Relaxed crystal structures

Sr2MnSn2O8 (C2/m), relaxed in r2SCAN+U:
{"group": "C2/m", "cell": {"a": 11.774, "b": 6.432, "c": 5.103, "beta": 109.74}, "sites": [["Sr", "4i", 0.2796, 0, 0.8483], ["Mn", "2a", 0, 0, 0], ["Sn", "4h", 0, 0.2589, 0.5], ["O", "4i", 0.094, 0, 0.3918], ["O", "4i", 0.3873, 0, 0.5127], ["O", "8j", 0.0976, 0.2068, 0.9085]]}

ZnMnO3 (R-3), relaxed in r2SCAN+U:
{"group": "R-3", "cell": {"a": 4.961, "c": 13.756}, "sites": [["Zn", "6c", 0, 0, 0.134], ["Mn", "6c", 0, 0, 0.3409], ["O", "18f", 0.0155, 0.3745, 0.9229]]}

ZnMnO3 (R-3), relaxed in HSE06:
{"group": "R-3", "cell": {"a": 4.943, "c": 13.824}, "sites": [["Zn", "6c", 0, 0, 0.1331], ["Mn", "6c", 0, 0, 0.34], ["O", "18f", 0.0147, 0.3758, 0.9241]]}

Mn2FeTaO6 (R3), relaxed in r2SCAN+U:
{"group": "R3", "cell": {"a": 5.269, "c": 13.924}, "sites": [["Mn", "3a", 0, 0, 0], ["Mn", "3a", 0, 0, 0.4968], ["Fe", "3a", 0, 0, 0.7204], ["Ta", "3a", 0, 0, 0.2172], ["O", "9b", 0.0519, 0.3412, 0.2853], ["O", "9b", 0.0541, 0.7025, 0.7867]]}

Mn2FeTaO6 (R3), relaxed in r2SCAN+U:
{"group": "R3", "cell": {"a": 5.229, "c": 14.342}, "sites": [["Mn", "3a", 0, 0, 0.36], ["Mn", "3a", 0, 0, 0.6401], ["Fe", "3a", 0, 0, 0.1448], ["Ta", "3a", 0, 0, 0.8499], ["O", "9b", 0.321, 0.0275, 0.2452], ["O", "9b", 0.6932, 0.9826, 0.7545]]}

Mn2FeSbO6 (R3), relaxed in r2SCAN+U:
{"group": "R3", "cell": {"a": 5.248, "c": 14.343}, "sites": [["Mn", "3a", 0, 0, 0.36], ["Mn", "3a", 0, 0, 0.6351], ["Fe", "3a", 0, 0, 0.1484], ["Sb", "3a", 0, 0, 0.845], ["O", "9b", 0.3191, 0.0278, 0.245], ["O", "9b", 0.6935, 0.983, 0.7553]]}

CaMn2O4 (Pbcm), relaxed in r2SCAN+U:
{"group": "Pbcm", "cell": {"a": 3.162, "b": 9.994, "c": 9.696}, "sites": [["Ca", "4d", 0.1815, 0.1478, 0.25], ["Mn", "8e", 0.2984, 0.6126, 0.5684], ["O", "4c", 0.093, 0.25, 0], ["O", "4d", 0.3099, 0.8152, 0.25], ["O", "8e", 0.3015, 0.5275, 0.1079]]}
